Relaxed structures from a DFT study of CH2CN adsorbed on Cu(111)

They can include metastable forms and reference structures, such as a clean host or a free molecule. Learned potentials proposed many of the starting structures, and made any amorphous part.

A slab (C2Cu64H2N), relaxed in rev-vdW-DF2 with the first 32 atoms held:
69
Lattice="10.2041 0 0 -5.102 8.837 0 0 0 25" pbc="T T F"
Cu 1.276 0.736 6
Cu 3.826 0.736 6
Cu 6.378 0.736 6
Cu 8.929 0.736 6
Cu 0 2.946 6
Cu 2.551 2.946 6
Cu 5.102 2.946 6
Cu 7.653 2.946 6
Cu -1.276 5.155 6
Cu 1.275 5.155 6
Cu 3.826 5.155 6
Cu 6.378 5.155 6
Cu -2.551 7.364 6
Cu 0 7.364 6
Cu 2.551 7.364 6
Cu 5.102 7.364 6
Cu 0 0 8.083
Cu 2.551 0 8.083
Cu 5.102 0 8.083
Cu 7.653 0 8.083
Cu -1.276 2.209 8.083
Cu 1.275 2.209 8.083
Cu 3.826 2.209 8.083
Cu 6.378 2.209 8.083
Cu -2.551 4.418 8.083
Cu 0 4.418 8.083
Cu 2.551 4.418 8.083
Cu 5.102 4.418 8.083
Cu -3.827 6.628 8.083
Cu -1.276 6.628 8.083
Cu 1.276 6.628 8.083
Cu 3.826 6.628 8.083
Cu 2.531 1.498 10.128
Cu 5.072 1.499 10.135
Cu 7.614 1.493 10.131
Cu 3.797 3.71 10.133
Cu 6.341 3.712 10.135
Cu -2.581 5.901 10.14
Cu -0.031 5.905 10.148
Cu 2.52 5.905 10.143
Cu -1.305 8.116 10.142
Cu 1.242 8.115 10.142
Cu -0.03 1.489 10.155
Cu -1.286 3.68 10.185
Cu 1.223 3.683 10.188
Cu 5.067 5.936 10.185
Cu -3.874 8.107 10.167
Cu 3.814 8.11 10.173
Cu 1.327 0.769 12.126
Cu 8.806 0.771 12.138
Cu 3.816 0.755 12.198
Cu 6.313 0.756 12.199
Cu 2.55 2.983 12.191
Cu 5.062 2.974 12.205
Cu 7.572 2.985 12.187
Cu -1.311 5.169 12.212
Cu 1.232 5.171 12.209
Cu 3.782 5.171 12.201
Cu 6.345 5.175 12.205
Cu -2.558 7.368 12.184
Cu -0.038 7.378 12.213
Cu 2.485 7.367 12.186
Cu -0.032 2.946 12.373
Cu 5.062 7.38 12.389
N -0.064 1.701 14.018
C -0.054 0.535 14.272
C 5.062 7.978 14.421
H -4.224 7.594 14.881
H 4.154 7.576 14.886

A slab (C2Cu64H2N), relaxed in rev-vdW-DF2 with the first 32 atoms held:
69
Lattice="10.2041 0 0 -5.102 8.837 0 0 0 25" pbc="T T F"
Cu 1.276 0.736 6
Cu 3.826 0.736 6
Cu 6.378 0.736 6
Cu 8.929 0.736 6
Cu 0 2.946 6
Cu 2.551 2.946 6
Cu 5.102 2.946 6
Cu 7.653 2.946 6
Cu -1.276 5.155 6
Cu 1.275 5.155 6
Cu 3.826 5.155 6
Cu 6.378 5.155 6
Cu -2.551 7.364 6
Cu 0 7.364 6
Cu 2.551 7.364 6
Cu 5.102 7.364 6
Cu 0 0 8.083
Cu 2.551 0 8.083
Cu 5.102 0 8.083
Cu 7.653 0 8.083
Cu -1.276 2.209 8.083
Cu 1.275 2.209 8.083
Cu 3.826 2.209 8.083
Cu 6.378 2.209 8.083
Cu -2.551 4.418 8.083
Cu 0 4.418 8.083
Cu 2.551 4.418 8.083
Cu 5.102 4.418 8.083
Cu -3.827 6.628 8.083
Cu -1.276 6.628 8.083
Cu 1.276 6.628 8.083
Cu 3.826 6.628 8.083
Cu -0.033 1.489 10.14
Cu 2.522 1.493 10.143
Cu 5.076 1.492 10.139
Cu 1.244 3.7 10.141
Cu 3.8 3.703 10.137
Cu -0.03 5.908 10.133
Cu 2.521 5.909 10.138
Cu -3.859 8.114 10.142
Cu -1.307 8.115 10.141
Cu 1.244 8.118 10.137
Cu 3.792 8.112 10.136
Cu 7.615 1.51 10.169
Cu -1.324 3.687 10.169
Cu 6.363 3.723 10.229
Cu -2.602 5.9 10.17
Cu 5.085 5.898 10.16
Cu 6.319 0.726 12.188
Cu 8.906 0.728 12.189
Cu 1.245 0.761 12.203
Cu 3.783 0.753 12.207
Cu 5.024 2.94 12.171
Cu -0.006 2.957 12.188
Cu 2.51 2.966 12.21
Cu -1.281 5.191 12.156
Cu 1.239 5.175 12.205
Cu 3.759 5.17 12.181
Cu -2.577 7.415 12.187
Cu -0.038 7.38 12.205
Cu 2.504 7.38 12.198
Cu 5.045 7.418 12.191
Cu 7.651 2.894 12.317
Cu 6.289 5.277 12.35
N 7.514 3.164 14.331
C 6.95 4.2 14.476
C 6.278 5.425 14.453
H -3.342 6.273 14.825
H 5.26 5.397 14.854

A slab (C2Cu64H2N), relaxed in rev-vdW-DF2 with the first 32 atoms held:
69
Lattice="10.2041 0 0 -5.102 8.837 0 0 0 25" pbc="T T F"
Cu 1.276 0.736 6
Cu 3.826 0.736 6
Cu 6.378 0.736 6
Cu 8.929 0.736 6
Cu 0 2.946 6
Cu 2.551 2.946 6
Cu 5.102 2.946 6
Cu 7.653 2.946 6
Cu -1.276 5.155 6
Cu 1.275 5.155 6
Cu 3.826 5.155 6
Cu 6.378 5.155 6
Cu -2.551 7.364 6
Cu 0 7.364 6
Cu 2.551 7.364 6
Cu 5.102 7.364 6
Cu 0 0 8.083
Cu 2.551 0 8.083
Cu 5.102 0 8.083
Cu 7.653 0 8.083
Cu -1.276 2.209 8.083
Cu 1.275 2.209 8.083
Cu 3.826 2.209 8.083
Cu 6.378 2.209 8.083
Cu -2.551 4.418 8.083
Cu 0 4.418 8.083
Cu 2.551 4.418 8.083
Cu 5.102 4.418 8.083
Cu -3.827 6.628 8.083
Cu -1.276 6.628 8.083
Cu 1.276 6.628 8.083
Cu 3.826 6.628 8.083
Cu -0.038 1.493 10.139
Cu -1.296 3.696 10.135
Cu 6.352 3.7 10.134
Cu -2.573 5.904 10.135
Cu -0.023 5.902 10.135
Cu 2.515 5.914 10.139
Cu 5.074 5.911 10.142
Cu -3.857 8.115 10.142
Cu -1.304 8.113 10.134
Cu 3.791 8.121 10.15
Cu 2.519 1.504 10.155
Cu 5.079 1.486 10.173
Cu 7.598 1.479 10.179
Cu 1.273 3.684 10.195
Cu 3.783 3.694 10.155
Cu 1.243 8.145 10.179
Cu 3.737 0.675 12.138
Cu 5.11 3.054 12.139
Cu 1.2 0.739 12.181
Cu 8.892 0.758 12.208
Cu -0.039 2.963 12.213
Cu 7.641 2.99 12.185
Cu -1.304 5.171 12.207
Cu 1.241 5.18 12.213
Cu 3.786 5.219 12.181
Cu 6.354 5.201 12.197
Cu -2.603 7.361 12.197
Cu -0.045 7.353 12.185
Cu 2.514 7.385 12.208
Cu 5.06 7.388 12.212
Cu 6.34 0.758 12.391
Cu 2.528 2.959 12.356
N 3.601 2.339 14.016
C 4.612 1.755 14.263
C 5.819 1.056 14.419
H 5.697 0.072 14.886
H 6.611 1.652 14.888

A slab (C2Cu64H2N), relaxed in rev-vdW-DF2 with the first 32 atoms held:
69
Lattice="10.2041 0 0 -5.102 8.837 0 0 0 25" pbc="T T F"
Cu 1.276 0.736 6
Cu 3.826 0.736 6
Cu 6.378 0.736 6
Cu 8.929 0.736 6
Cu 0 2.946 6
Cu 2.551 2.946 6
Cu 5.102 2.946 6
Cu 7.653 2.946 6
Cu -1.276 5.155 6
Cu 1.275 5.155 6
Cu 3.826 5.155 6
Cu 6.378 5.155 6
Cu -2.551 7.364 6
Cu 0 7.364 6
Cu 2.551 7.364 6
Cu 5.102 7.364 6
Cu 0 0 8.083
Cu 2.551 0 8.083
Cu 5.102 0 8.083
Cu 7.653 0 8.083
Cu -1.276 2.209 8.083
Cu 1.275 2.209 8.083
Cu 3.826 2.209 8.083
Cu 6.378 2.209 8.083
Cu -2.551 4.418 8.083
Cu 0 4.418 8.083
Cu 2.551 4.418 8.083
Cu 5.102 4.418 8.083
Cu -3.827 6.628 8.083
Cu -1.276 6.628 8.083
Cu 1.276 6.628 8.083
Cu 3.826 6.628 8.083
Cu 5.069 1.491 10.139
Cu 7.621 1.489 10.133
Cu -1.308 3.696 10.14
Cu 1.247 3.698 10.145
Cu 3.797 3.692 10.138
Cu 6.346 3.7 10.137
Cu -2.587 5.91 10.137
Cu -0.033 5.908 10.143
Cu 2.523 5.91 10.145
Cu -1.312 8.118 10.137
Cu 1.244 8.119 10.141
Cu -0.011 1.48 10.173
Cu 2.507 1.483 10.161
Cu 5.071 5.926 10.171
Cu -3.878 8.141 10.226
Cu 3.811 8.106 10.17
Cu 3.822 0.753 12.183
Cu 6.34 0.756 12.203
Cu 8.861 0.772 12.161
Cu -0.048 2.995 12.189
Cu 2.531 2.997 12.196
Cu 5.072 2.96 12.2
Cu 7.615 2.962 12.203
Cu 3.771 5.144 12.192
Cu 6.357 5.144 12.19
Cu -1.31 5.17 12.206
Cu 1.23 5.178 12.207
Cu -2.548 7.36 12.171
Cu -0.035 7.381 12.208
Cu 2.481 7.374 12.192
Cu 5.029 7.311 12.312
Cu 1.297 0.851 12.352
N 5.154 7.6 14.322
C 1.344 0.989 14.459
C -4.46 8.619 14.48
H 2.366 0.934 14.849
H 0.786 1.852 14.836

A slab (C2Cu64H2N), relaxed in rev-vdW-DF2 with the first 32 atoms held:
69
Lattice="10.2041 0 0 -5.102 8.837 0 0 0 25" pbc="T T F"
Cu 1.276 0.736 6
Cu 3.826 0.736 6
Cu 6.378 0.736 6
Cu 8.929 0.736 6
Cu 0 2.946 6
Cu 2.551 2.946 6
Cu 5.102 2.946 6
Cu 7.653 2.946 6
Cu -1.276 5.155 6
Cu 1.275 5.155 6
Cu 3.826 5.155 6
Cu 6.378 5.155 6
Cu -2.551 7.364 6
Cu 0 7.364 6
Cu 2.551 7.364 6
Cu 5.102 7.364 6
Cu 0 0 8.083
Cu 2.551 0 8.083
Cu 5.102 0 8.083
Cu 7.653 0 8.083
Cu -1.276 2.209 8.083
Cu 1.275 2.209 8.083
Cu 3.826 2.209 8.083
Cu 6.378 2.209 8.083
Cu -2.551 4.418 8.083
Cu 0 4.418 8.083
Cu 2.551 4.418 8.083
Cu 5.102 4.418 8.083
Cu -3.827 6.628 8.083
Cu -1.276 6.628 8.083
Cu 1.276 6.628 8.083
Cu 3.826 6.628 8.083
Cu 2.516 1.492 10.148
Cu 5.073 1.489 10.149
Cu 7.623 1.489 10.149
Cu 3.792 3.701 10.149
Cu 6.348 3.701 10.141
Cu -2.583 5.909 10.139
Cu 5.07 5.912 10.139
Cu -3.861 8.117 10.138
Cu -1.307 8.116 10.141
Cu 1.246 8.118 10.149
Cu 3.798 8.116 10.14
Cu -0.034 1.508 10.174
Cu -1.289 3.693 10.166
Cu 1.243 3.7 10.16
Cu -0.017 5.897 10.166
Cu 2.503 5.902 10.175
Cu 1.247 0.726 12.192
Cu 3.797 0.749 12.211
Cu 8.881 0.741 12.203
Cu 6.339 0.757 12.215
Cu 2.561 2.939 12.19
Cu 5.075 2.964 12.211
Cu 7.6 2.961 12.198
Cu -1.357 5.201 12.178
Cu 3.82 5.183 12.193
Cu 6.336 5.176 12.205
Cu -2.59 7.388 12.205
Cu -0.04 7.401 12.199
Cu 2.522 7.401 12.204
Cu 5.066 7.384 12.207
Cu -0.055 2.912 12.286
Cu 1.276 5.219 12.286
N 0.793 3.96 13.725
C 0.928 3.878 14.934
C 1.081 3.785 16.244
H 1.952 3.284 16.661
H 0.339 4.207 16.919
